Relaxed structures from a DFT study of an adlayer of acac on Al/Ir-terminated IrAl(110)

They can include metastable forms and reference structures, such as a clean host or a free molecule. Learned potentials proposed many of the starting structures, and made any amorphous part.

A slab (Al56C20H28Ir56O8), relaxed in rev-vdW-DF2 with the first 56 atoms held:
168
Lattice="14.7277 0 0 -4.9092 12.1497 0 0 0 27.5" pbc="T T F"
Al 3.682 0 6
Al 11.046 0 6
Ir 1.227 0.868 6
Ir 8.591 0.868 6
Al 6.137 1.736 6
Al 13.5 1.736 6
Ir 3.682 2.603 6
Ir 11.046 2.603 6
Al 1.227 3.471 6
Al 8.591 3.471 6
Ir -1.227 4.339 6
Ir 6.137 4.339 6
Al 3.682 5.207 6
Al 11.046 5.207 6
Ir 1.227 6.075 6
Ir 8.591 6.075 6
Al -1.227 6.943 6
Al 6.137 6.943 6
Ir 3.682 7.811 6
Ir 11.046 7.811 6
Al 1.227 8.678 6
Al 8.591 8.678 6
Ir -1.227 9.546 6
Ir 6.137 9.546 6
Al -3.682 10.414 6
Al 3.682 10.414 6
Ir 1.227 11.282 6
Ir 8.591 11.282 6
Al 0 0 8.126
Al 7.364 0 8.126
Ir 4.909 0.868 8.126
Ir 12.273 0.868 8.126
Al 2.455 1.736 8.126
Al 9.819 1.736 8.126
Ir 0 2.603 8.126
Ir 7.364 2.603 8.126
Al 4.909 3.471 8.126
Al 12.273 3.471 8.126
Ir 2.455 4.339 8.126
Ir 9.819 4.339 8.126
Al 0 5.207 8.126
Al 7.364 5.207 8.126
Ir -2.455 6.075 8.126
Ir 4.909 6.075 8.126
Al 2.455 6.943 8.126
Al 9.819 6.943 8.126
Ir 0 7.811 8.126
Ir 7.364 7.811 8.126
Al -2.455 8.678 8.126
Al 4.909 8.678 8.126
Ir 2.455 9.546 8.126
Ir 9.819 9.546 8.126
Al 0 10.414 8.126
Al 7.364 10.414 8.126
Ir -2.455 11.282 8.126
Ir 4.909 11.282 8.126
Ir 1.247 11.288 10.149
Ir 1.213 0.906 10.236
Ir 3.691 2.579 10.161
Ir -1.2 4.327 10.219
Ir 6.179 4.278 10.207
Al 3.684 5.191 10.218
Al 11.058 5.209 10.232
Ir 8.597 6.064 10.15
Al -1.247 6.947 10.237
Al 6.15 6.92 10.238
Ir 11.035 7.82 10.19
Al 1.222 8.691 10.237
Al 8.585 8.671 10.225
Ir -1.238 9.555 10.158
Ir 6.093 9.551 10.202
Al -3.678 10.409 10.233
Ir 8.588 11.269 10.177
Al -1.208 12.138 10.246
Ir 8.63 0.858 10.259
Al 6.175 1.711 10.287
Al 13.517 1.759 10.265
Ir 11.072 2.601 10.276
Al 1.251 3.472 10.323
Al 8.611 3.474 10.291
Ir 1.238 6.08 10.279
Ir 3.655 7.804 10.265
Al 3.642 10.413 10.312
Al 6.13 12.121 10.281
Ir 12.417 0.73 12.239
Ir 5.006 5.878 12.187
Ir 12.235 6.093 12.237
Ir 7.383 7.827 12.223
Ir -0.164 8.027 12.197
Ir 9.83 9.539 12.246
Ir -2.44 11.22 12.224
Ir 4.945 0.785 12.261
Ir 2.651 4.165 12.297
Ir 9.72 4.545 12.29
Ir 2.214 9.721 12.317
Ir 7.507 2.643 12.412
Ir 0.004 2.703 12.438
Al -0.08 5.367 12.443
Al 4.93 8.496 12.429
Ir 4.845 11.154 12.43
Al -4.825 12.121 12.433
Al 9.923 1.61 12.453
Al 5.017 3.332 12.45
Al 9.802 7.016 12.497
Al 7.371 10.351 12.474
Al 12.159 3.449 12.564
Al 2.377 6.939 12.618
Al 2.57 1.623 12.763
Al 7.38 5.364 12.9
Al 7.3 0.081 12.954
Al -2.533 8.679 12.978
Al -0.102 10.469 13.086
O 3.682 7.8 13.739
O 10.868 2.558 13.842
O 1.135 5.974 13.791
C 1.776 4.656 14.148
C 3.101 9.137 14.144
C 9.869 3.623 14.17
C 4.302 10.033 14.318
C 8.553 2.919 14.399
C 0.631 3.69 14.355
O 2.046 1.706 14.501
C 0.808 2.273 14.561
C 4.189 11.438 14.627
O 7.262 4.949 14.675
O 2.964 12.038 14.678
C 7.364 3.629 14.769
O -2.601 8.535 14.806
H 5.155 9.536 14.809
H 8.622 1.946 14.9
H -0.22 4.124 14.905
O -0.448 10.383 14.879
H 11.341 4.859 15.181
H 3.446 5.545 15.223
H -0.16 0.479 15.293
H 1.477 8.26 15.291
H 10.345 0.906 15.419
H 5.335 3.293 15.425
C 10.36 4.401 15.379
C 2.625 4.834 15.391
C 2.322 8.949 15.429
C -0.129 1.558 15.51
H 13.577 1.961 15.468
H 6.151 11.437 15.548
H 4.188 0.821 15.613
H 6.431 1.876 15.622
H 9.649 5.204 15.62
C 5.208 11.999 15.598
C 6.357 2.968 15.666
H 3.049 3.861 15.678
H 9.664 8.793 15.782
C -2.987 9.219 15.826
H 1.929 9.919 15.764
C -1.146 10.922 15.816
H 1.998 5.205 16.225
H 2.99 8.541 16.21
H 10.441 3.725 16.252
C -2.342 10.369 16.302
C 4.297 0.044 16.391
H 0.266 1.675 16.536
C 10.5 8.714 16.501
H 4.787 11.9 16.615
H 0.463 12.086 16.596
H 6.566 3.305 16.698
H 10.617 7.644 16.729
H -2.802 10.874 17.15
H 3.76 0.368 17.29
H 10.253 9.266 17.416

A slab (Al56C20H28Ir56O8), relaxed in rev-vdW-DF2 with the first 56 atoms held:
168
Lattice="14.7277 0 0 -4.9092 12.1497 0 0 0 27.5" pbc="T T F"
Al 3.682 0 6
Al 11.046 0 6
Ir 1.227 0.868 6
Ir 8.591 0.868 6
Al 6.137 1.736 6
Al 13.5 1.736 6
Ir 3.682 2.603 6
Ir 11.046 2.603 6
Al 1.227 3.471 6
Al 8.591 3.471 6
Ir -1.227 4.339 6
Ir 6.137 4.339 6
Al 3.682 5.207 6
Al 11.046 5.207 6
Ir 1.227 6.075 6
Ir 8.591 6.075 6
Al -1.227 6.943 6
Al 6.137 6.943 6
Ir 3.682 7.811 6
Ir 11.046 7.811 6
Al 1.227 8.678 6
Al 8.591 8.678 6
Ir -1.227 9.546 6
Ir 6.137 9.546 6
Al -3.682 10.414 6
Al 3.682 10.414 6
Ir 1.227 11.282 6
Ir 8.591 11.282 6
Al 0 0 8.126
Al 7.364 0 8.126
Ir 4.909 0.868 8.126
Ir 12.273 0.868 8.126
Al 2.455 1.736 8.126
Al 9.819 1.736 8.126
Ir 0 2.603 8.126
Ir 7.364 2.603 8.126
Al 4.909 3.471 8.126
Al 12.273 3.471 8.126
Ir 2.455 4.339 8.126
Ir 9.819 4.339 8.126
Al 0 5.207 8.126
Al 7.364 5.207 8.126
Ir -2.455 6.075 8.126
Ir 4.909 6.075 8.126
Al 2.455 6.943 8.126
Al 9.819 6.943 8.126
Ir 0 7.811 8.126
Ir 7.364 7.811 8.126
Al -2.455 8.678 8.126
Al 4.909 8.678 8.126
Ir 2.455 9.546 8.126
Ir 9.819 9.546 8.126
Al 0 10.414 8.126
Al 7.364 10.414 8.126
Ir -2.455 11.282 8.126
Ir 4.909 11.282 8.126
Ir 3.674 2.592 10.149
Ir 11.026 7.815 10.15
Ir 1.234 11.289 10.147
Ir 8.62 0.839 10.222
Al 6.143 1.721 10.239
Ir 11.066 2.62 10.179
Al 8.598 3.47 10.227
Ir -1.19 4.34 10.203
Ir 6.136 4.327 10.177
Al 3.675 5.204 10.237
Al 11.038 5.227 10.248
Ir 8.566 6.1 10.222
Al -1.255 6.965 10.223
Al 1.232 8.699 10.225
Ir 6.126 9.544 10.229
Ir -1.238 9.567 10.168
Al -3.687 10.402 10.245
Ir 1.19 0.891 10.262
Al 13.521 1.758 10.28
Al 1.246 3.466 10.31
Ir 1.243 6.091 10.272
Al 6.147 6.951 10.268
Ir 3.675 7.804 10.281
Al 8.612 8.676 10.302
Al 3.641 10.41 10.306
Ir 8.573 11.281 10.266
Al -1.234 12.143 10.251
Al 6.119 12.144 10.275
Ir 4.922 0.839 12.228
Ir 12.177 1.042 12.247
Ir 7.392 2.602 12.237
Ir 9.811 4.335 12.245
Ir 5.007 5.901 12.226
Ir 12.253 6.117 12.228
Ir -0.13 8.027 12.179
Ir -2.484 11.235 12.244
Ir 2.63 4.166 12.289
Ir 10.001 9.331 12.325
Ir 2.22 9.742 12.314
Ir 0.039 2.698 12.44
Al -0.042 5.389 12.442
Ir 7.441 7.84 12.402
Al 4.953 8.547 12.421
Al 7.271 10.505 12.408
Ir 4.805 11.224 12.406
Al 9.762 1.746 12.461
Al 4.974 3.354 12.5
Al 12.285 3.575 12.47
Al 7.424 5.183 12.458
Al 9.74 12.038 12.504
Al 2.409 6.998 12.639
Al 2.543 1.616 12.814
Al 7.247 0.117 12.948
Al 9.915 6.817 12.969
Al -0.099 10.516 12.984
Al -2.431 8.64 13.052
O 1.179 6.01 13.805
O 3.746 7.888 13.766
O 8.453 11.156 13.757
C 1.802 4.68 14.147
C 3.131 9.223 14.151
C 9.067 9.833 14.154
C 7.904 8.882 14.326
C 4.304 10.166 14.325
C 0.644 3.734 14.355
O 2.008 1.71 14.55
C 0.787 2.317 14.589
C 8.1 7.483 14.629
C 4.124 11.569 14.62
O 9.343 6.951 14.689
O 2.886 12.115 14.671
O -2.182 8.387 14.838
H 7.04 9.329 14.847
O -0.4 10.551 14.763
H -0.209 4.19 14.884
H 5.159 9.711 14.853
H 3.479 5.566 15.203
H 10.034 1.196 15.338
H 7.108 5.694 15.334
H 1.513 8.328 15.299
H -4.039 10.711 15.311
H 14.408 0.609 15.351
C 2.673 4.839 15.378
H 6.071 7.155 15.358
C 2.354 9.024 15.436
C 9.832 10.034 15.443
H 6.151 11.878 15.363
C 10.04 0.11 15.51
H 13.565 2.167 15.535
C 7.093 6.78 15.509
C -0.18 1.675 15.557
H 3.12 3.868 15.635
H 10.2 9.062 15.794
H 1.962 9.991 15.776
C -0.742 10.688 15.986
C -2.013 8.542 16.097
H 3.943 0.625 16.191
H 2.062 5.187 16.232
H 3.026 8.619 16.216
H 9.158 10.45 16.215
H 5.608 0.061 16.419
H 0.247 1.768 16.573
H 7.39 6.943 16.561
H 11.212 7.109 16.628
C -0.352 11.975 16.645
H 4.827 12.095 16.56
C -1.429 9.679 16.682
H -1.85 6.54 16.773
C -2.506 7.409 16.951
H -0.523 11.963 17.728
H -1.511 9.781 17.763
H -2.494 7.649 18.02

A slab (Al56C20H28Ir56O8), relaxed in rev-vdW-DF2 with the first 56 atoms held:
168
Lattice="14.7277 0 0 -4.9092 12.1497 0 0 0 27.5" pbc="T T F"
Al 3.682 0 6
Al 11.046 0 6
Ir 1.227 0.868 6
Ir 8.591 0.868 6
Al 6.137 1.736 6
Al 13.5 1.736 6
Ir 3.682 2.603 6
Ir 11.046 2.603 6
Al 1.227 3.471 6
Al 8.591 3.471 6
Ir -1.227 4.339 6
Ir 6.137 4.339 6
Al 3.682 5.207 6
Al 11.046 5.207 6
Ir 1.227 6.075 6
Ir 8.591 6.075 6
Al -1.227 6.943 6
Al 6.137 6.943 6
Ir 3.682 7.811 6
Ir 11.046 7.811 6
Al 1.227 8.678 6
Al 8.591 8.678 6
Ir -1.227 9.546 6
Ir 6.137 9.546 6
Al -3.682 10.414 6
Al 3.682 10.414 6
Ir 1.227 11.282 6
Ir 8.591 11.282 6
Al 0 0 8.126
Al 7.364 0 8.126
Ir 4.909 0.868 8.126
Ir 12.273 0.868 8.126
Al 2.455 1.736 8.126
Al 9.819 1.736 8.126
Ir 0 2.603 8.126
Ir 7.364 2.603 8.126
Al 4.909 3.471 8.126
Al 12.273 3.471 8.126
Ir 2.455 4.339 8.126
Ir 9.819 4.339 8.126
Al 0 5.207 8.126
Al 7.364 5.207 8.126
Ir -2.455 6.075 8.126
Ir 4.909 6.075 8.126
Al 2.455 6.943 8.126
Al 9.819 6.943 8.126
Ir 0 7.811 8.126
Ir 7.364 7.811 8.126
Al -2.455 8.678 8.126
Al 4.909 8.678 8.126
Ir 2.455 9.546 8.126
Ir 9.819 9.546 8.126
Al 0 10.414 8.126
Al 7.364 10.414 8.126
Ir -2.455 11.282 8.126
Ir 4.909 11.282 8.126
Ir 3.69 2.601 10.146
Ir 1.229 6.064 10.149
Al 3.687 0.022 10.232
Ir 1.208 0.884 10.173
Ir 8.57 0.859 10.234
Al 13.518 1.739 10.24
Al 1.232 3.463 10.244
Ir 6.178 4.294 10.225
Ir -1.248 4.381 10.22
Al 3.696 5.179 10.241
Ir 8.62 6.075 10.181
Al 6.148 6.919 10.223
Ir 3.689 7.782 10.172
Ir 11.092 7.798 10.199
Al 1.218 8.669 10.234
Al 8.59 8.682 10.241
Ir 6.126 9.552 10.22
Al -3.703 10.432 10.216
Al 3.676 10.398 10.247
Ir 8.552 11.315 10.25
Al 6.09 1.724 10.319
Ir 11.063 2.556 10.258
Al 8.59 3.458 10.281
Al 11.067 5.226 10.266
Al -1.193 6.952 10.31
Ir -1.211 9.565 10.27
Ir 1.214 11.273 10.282
Al 6.108 12.119 10.277
Ir -0.03 2.595 12.236
Ir 2.475 4.287 12.231
Ir 9.826 4.411 12.246
Ir 4.955 6.034 12.238
Ir 7.373 7.75 12.231
Ir 2.544 9.348 12.213
Ir 9.823 9.555 12.206
Ir -2.579 11.493 12.177
Ir 4.67 1.057 12.335
Ir 0.185 7.641 12.303
Ir 12.263 0.729 12.354
Al 9.695 1.789 12.428
Ir 7.26 2.523 12.431
Al 12.312 3.561 12.387
Al 7.363 5.171 12.449
Ir -2.38 6.199 12.44
Al 4.954 8.599 12.416
Al -2.474 8.859 12.443
Ir 4.94 11.227 12.359
Al 2.497 11.991 12.424
Al 2.531 6.804 12.503
Al 9.846 6.987 12.458
Al -0.037 10.454 12.648
Al 7.462 10.292 12.781
Al 14.678 0.003 12.853
Al 0.151 5.121 12.867
Al 2.337 1.82 13.03
Al 4.79 3.569 12.981
O 10.995 1.881 13.828
O -1.281 9.48 13.824
O 1.303 11.343 13.777
C 5.597 0.525 14.163
C -0.649 8.151 14.164
C 6.767 1.47 14.342
C 11.428 0.681 14.365
C -1.802 7.194 14.373
C 5.407 11.826 14.438
C 6.584 2.873 14.64
O -0.403 5.205 14.595
C -1.63 5.782 14.617
O 7.012 10.067 14.582
O -4.667 11.97 14.642
O 5.344 3.416 14.701
C 5.764 10.473 14.731
O 2.057 1.994 14.816
H 7.626 1.016 14.865
H -2.665 7.637 14.895
H 9.434 0.044 14.985
H 4.961 8.529 15.236
H 1.015 9.057 15.221
H 12.059 4.012 15.31
H -0.921 11.771 15.316
H 13.088 1.59 15.412
H 8.606 3.17 15.4
H 7.595 4.646 15.355
C 0.219 8.319 15.396
C 4.829 0.316 15.451
C 7.589 3.562 15.536
C 12.121 5.086 15.537
H 11.113 5.519 15.475
C 4.859 9.584 15.534
H 3.808 9.894 15.465
C 12.275 0.874 15.594
H 0.677 7.353 15.654
H 4.444 1.282 15.801
C -4.258 11.766 15.836
H 10.81 9.686 15.888
H 7.789 12.069 15.921
C 1.874 1.783 16.064
H -0.397 8.661 16.25
H 9.13 10.125 16.204
H 0.596 12.054 16.225
H 11.627 1.265 16.401
C 10.17 10.415 16.417
C 1.321 0.599 16.583
H 7.272 3.406 16.583
H 12.499 5.186 16.571
H 5.187 9.647 16.588
H 3.332 3.218 16.695
H 1.652 3.757 16.785
C 2.316 2.895 16.969
H 10.381 10.36 17.492
H 1.424 0.43 17.655
H 2.268 2.622 18.03

A slab (Al56C20H28Ir56O8), relaxed in rev-vdW-DF2 with the first 56 atoms held:
168
Lattice="14.7277 0 0 -4.9092 12.1497 0 0 0 27.5" pbc="T T F"
Al 3.682 0 6
Al 11.046 0 6
Ir 1.227 0.868 6
Ir 8.591 0.868 6
Al 6.137 1.736 6
Al 13.5 1.736 6
Ir 3.682 2.603 6
Ir 11.046 2.603 6
Al 1.227 3.471 6
Al 8.591 3.471 6
Ir -1.227 4.339 6
Ir 6.137 4.339 6
Al 3.682 5.207 6
Al 11.046 5.207 6
Ir 1.227 6.075 6
Ir 8.591 6.075 6
Al -1.227 6.943 6
Al 6.137 6.943 6
Ir 3.682 7.811 6
Ir 11.046 7.811 6
Al 1.227 8.678 6
Al 8.591 8.678 6
Ir -1.227 9.546 6
Ir 6.137 9.546 6
Al -3.682 10.414 6
Al 3.682 10.414 6
Ir 1.227 11.282 6
Ir 8.591 11.282 6
Al 0 0 8.126
Al 7.364 0 8.126
Ir 4.909 0.868 8.126
Ir 12.273 0.868 8.126
Al 2.455 1.736 8.126
Al 9.819 1.736 8.126
Ir 0 2.603 8.126
Ir 7.364 2.603 8.126
Al 4.909 3.471 8.126
Al 12.273 3.471 8.126
Ir 2.455 4.339 8.126
Ir 9.819 4.339 8.126
Al 0 5.207 8.126
Al 7.364 5.207 8.126
Ir -2.455 6.075 8.126
Ir 4.909 6.075 8.126
Al 2.455 6.943 8.126
Al 9.819 6.943 8.126
Ir 0 7.811 8.126
Ir 7.364 7.811 8.126
Al -2.455 8.678 8.126
Al 4.909 8.678 8.126
Ir 2.455 9.546 8.126
Ir 9.819 9.546 8.126
Al 0 10.414 8.126
Al 7.364 10.414 8.126
Ir -2.455 11.282 8.126
Ir 4.909 11.282 8.126
Al 3.682 0.014 10.233
Ir 1.203 0.906 10.227
Ir 8.609 0.858 10.239
Al 13.527 1.777 10.221
Ir 3.686 2.596 10.152
Ir 11.05 2.63 10.245
Ir -1.202 4.335 10.206
Ir 6.174 4.288 10.207
Al 3.675 5.189 10.22
Al 11.057 5.235 10.241
Ir 8.584 6.095 10.184
Al -1.243 6.948 10.222
Ir 11.029 7.848 10.196
Al 1.221 8.674 10.238
Ir 6.12 9.527 10.228
Ir -1.241 9.563 10.179
Ir 8.585 11.248 10.211
Ir 1.227 11.284 10.157
Al 6.155 1.711 10.287
Al 1.252 3.469 10.325
Al 8.596 3.477 10.271
Ir 1.24 6.077 10.275
Al 6.148 6.918 10.255
Ir 3.666 7.801 10.272
Al 8.604 8.675 10.274
Al -3.69 10.425 10.262
Al 3.644 10.405 10.271
Al 6.123 12.126 10.268
Ir 12.421 0.855 12.158
Ir 4.98 5.881 12.19
Ir -2.45 6.085 12.232
Ir -0.135 7.957 12.212
Ir -2.456 11.325 12.244
Ir 4.876 0.838 12.261
Ir 2.631 4.156 12.315
Ir 9.704 4.517 12.282
Ir 7.45 7.841 12.341
Ir 2.273 9.689 12.286
Al 9.896 1.604 12.412
Ir 7.472 2.644 12.386
Ir -0.002 2.717 12.442
Al -0.043 5.327 12.443
Al 4.971 8.493 12.434
Ir 9.78 9.504 12.367
Ir 4.785 11.185 12.374
Al -4.847 12.135 12.425
Al 4.995 3.352 12.453
Al -2.53 8.728 12.497
Al -0.071 10.47 12.547
Al 12.156 3.474 12.55
Al 2.445 6.957 12.637
Al 7.252 10.499 12.553
Al 9.915 6.95 12.813
Al 7.232 0.08 12.913
Al 7.363 5.341 12.852
Al 2.533 1.658 12.957
O 10.776 2.566 13.791
O 1.168 6.033 13.778
O 3.755 7.824 13.794
C 3.133 9.154 14.129
C 9.785 3.578 14.203
C 1.766 4.69 14.158
C 8.753 9.688 14.333
C 4.301 10.095 14.3
O 7.8 10.691 14.274
C 8.462 2.88 14.378
C 0.574 3.779 14.356
C 7.916 8.337 14.422
C 0.685 2.367 14.635
O 7.205 4.932 14.633
C 4.125 11.485 14.627
O 2.889 12.043 14.642
O 1.896 1.756 14.652
C 7.269 3.599 14.705
O 9.798 6.942 14.716
H 5.175 9.643 14.799
H 8.506 1.903 14.871
H -0.278 4.266 14.857
H 6.994 8.567 14.978
H 3.447 5.538 15.244
C 8.722 7.403 15.194
H 1.484 8.27 15.229
H 14.205 0.686 15.305
H 5.215 3.321 15.325
H 11.216 4.776 15.331
H 10.282 10.905 15.256
H 10.2 1.001 15.438
C 2.598 4.859 15.412
C 2.29 9.002 15.381
C -0.345 1.741 15.546
H 6.25 1.862 15.52
H 13.419 2.269 15.495
C 10.296 4.196 15.488
C 9.743 9.972 15.461
H 6.093 11.571 15.523
C 6.223 2.957 15.575
H 10.494 9.181 15.584
H 1.845 9.971 15.646
C 5.123 12.08 15.594
H 2.979 3.877 15.726
H 9.543 4.855 15.925
H 10.501 3.376 16.202
H 1.971 5.269 16.227
H 2.924 8.658 16.22
H 9.184 10.1 16.408
H 0.039 1.791 16.581
H 6.423 3.269 16.617
H 7.529 6.39 16.601
C 8.366 7.11 16.615
H 4.709 11.943 16.61
H 8.011 8.019 17.121
H 9.214 6.675 17.157

A slab (Al56C25H35Ir56O10), relaxed in rev-vdW-DF2 with the first 56 atoms held:
182
Lattice="14.7277 0 0 -4.9092 12.1497 0 0 0 27.5" pbc="T T F"
Al 3.682 0 6
Al 11.046 0 6
Ir 1.227 0.868 6
Ir 8.591 0.868 6
Al 6.137 1.736 6
Al 13.5 1.736 6
Ir 3.682 2.603 6
Ir 11.046 2.603 6
Al 1.227 3.471 6
Al 8.591 3.471 6
Ir -1.227 4.339 6
Ir 6.137 4.339 6
Al 3.682 5.207 6
Al 11.046 5.207 6
Ir 1.227 6.075 6
Ir 8.591 6.075 6
Al -1.227 6.943 6
Al 6.137 6.943 6
Ir 3.682 7.811 6
Ir 11.046 7.811 6
Al 1.227 8.678 6
Al 8.591 8.678 6
Ir -1.227 9.546 6
Ir 6.137 9.546 6
Al -3.682 10.414 6
Al 3.682 10.414 6
Ir 1.227 11.282 6
Ir 8.591 11.282 6
Al 0 0 8.126
Al 7.364 0 8.126
Ir 4.909 0.868 8.126
Ir 12.273 0.868 8.126
Al 2.455 1.736 8.126
Al 9.819 1.736 8.126
Ir 0 2.603 8.126
Ir 7.364 2.603 8.126
Al 4.909 3.471 8.126
Al 12.273 3.471 8.126
Ir 2.455 4.339 8.126
Ir 9.819 4.339 8.126
Al 0 5.207 8.126
Al 7.364 5.207 8.126
Ir -2.455 6.075 8.126
Ir 4.909 6.075 8.126
Al 2.455 6.943 8.126
Al 9.819 6.943 8.126
Ir 0 7.811 8.126
Ir 7.364 7.811 8.126
Al -2.455 8.678 8.126
Al 4.909 8.678 8.126
Ir 2.455 9.546 8.126
Ir 9.819 9.546 8.126
Al 0 10.414 8.126
Al 7.364 10.414 8.126
Ir -2.455 11.282 8.126
Ir 4.909 11.282 8.126
Ir 1.214 0.905 10.239
Ir 8.618 0.859 10.241
Al 13.531 1.779 10.219
Ir 3.681 2.585 10.155
Ir 11.056 2.626 10.245
Ir -1.202 4.338 10.206
Ir 6.171 4.283 10.212
Al 3.676 5.191 10.212
Al 11.048 5.23 10.236
Ir 8.576 6.091 10.182
Al -1.256 6.955 10.221
Ir 11.025 7.839 10.201
Al 1.222 8.691 10.225
Ir 6.119 9.529 10.226
Ir -1.241 9.562 10.164
Ir 8.592 11.246 10.212
Ir 1.243 11.287 10.151
Al -1.216 12.139 10.233
Al 6.165 1.71 10.27
Al 1.246 3.475 10.321
Al 8.6 3.478 10.275
Ir 1.239 6.082 10.275
Al 6.145 6.918 10.253
Ir 3.66 7.804 10.269
Al 8.614 8.674 10.283
Al -3.682 10.402 10.255
Al 3.634 10.4 10.283
Al 6.125 12.124 10.265
Ir 4.92 0.801 12.236
Ir 12.431 0.847 12.154
Ir 4.976 5.876 12.186
Ir 12.251 6.098 12.225
Ir -0.154 8.022 12.177
Ir -2.437 11.242 12.232
Ir 2.638 4.171 12.298
Ir 9.709 4.518 12.285
Ir 7.443 7.836 12.334
Ir 2.208 9.706 12.308
Al 9.902 1.604 12.407
Ir 7.472 2.633 12.392
Ir -0.011 2.733 12.437
Al 4.992 3.332 12.435
Al -0.062 5.374 12.437
Al 4.961 8.495 12.416
Ir 9.821 9.49 12.389
Ir 4.78 11.183 12.373
Al -4.837 12.112 12.398
Al 12.149 3.475 12.547
Al 7.263 10.48 12.52
Al 2.388 6.974 12.62
Al 2.548 1.643 12.799
Al 7.359 5.33 12.831
Al 9.891 6.949 12.822
Al 7.268 0.075 12.924
Al -2.51 8.699 12.952
Al -0.1 10.475 13.048
O 3.731 7.805 13.743
O 10.811 2.523 13.792
O 1.149 6.011 13.794
C 1.777 4.682 14.148
C 3.127 9.139 14.123
C 9.815 3.551 14.184
O 7.806 10.693 14.237
C 0.616 3.736 14.348
C 8.739 9.673 14.338
C 4.31 10.066 14.276
C 8.493 2.853 14.363
C 7.879 8.342 14.417
O 1.959 1.695 14.519
C 0.74 2.312 14.559
O 7.217 4.905 14.604
C 4.144 11.458 14.614
C 7.283 3.564 14.654
O 9.73 6.912 14.74
O -2.178 8.473 14.74
O 2.903 12.017 14.662
H 5.18 9.606 14.775
O -0.353 10.699 14.83
H 8.537 1.88 14.866
H -0.232 4.192 14.884
H 6.953 8.588 14.961
H 14.279 0.613 15.228
H 3.455 5.546 15.227
C 8.642 7.376 15.19
H 5.232 3.285 15.286
H 11.258 4.719 15.314
H 1.519 8.262 15.297
H 10.271 10.844 15.326
H 10.223 0.962 15.439
C 2.621 4.85 15.395
C 2.368 8.95 15.421
C -0.251 1.659 15.496
H 6.269 1.827 15.467
H 13.514 2.191 15.503
C 6.241 2.921 15.532
C 10.324 4.163 15.474
C 9.667 9.947 15.518
H 6.12 11.532 15.498
C 5.149 12.039 15.582
H 3.026 3.87 15.69
H 10.36 9.123 15.713
H 1.995 9.923 15.766
H 9.582 4.845 15.897
C -1.825 8.399 15.966
C -0.591 10.575 16.08
H 10.508 3.344 16.194
H 1.997 5.236 16.224
H -1.533 6.319 16.222
H 3.048 8.536 16.19
H 9.051 10.131 16.42
H 0.178 1.671 16.515
H 7.312 6.439 16.531
H 11.526 6.84 16.477
H 4.188 0.468 16.618
H 6.45 3.228 16.575
C 8.223 7.058 16.589
H 4.742 11.887 16.6
C -2.155 7.115 16.67
C -1.186 9.442 16.657
H 0.913 11.944 16.739
C -0.149 11.727 16.933
H 9 6.508 17.134
H 7.964 7.982 17.126
H -1.955 7.158 17.748
H -1.135 9.357 17.742
H -0.313 11.55 18.003
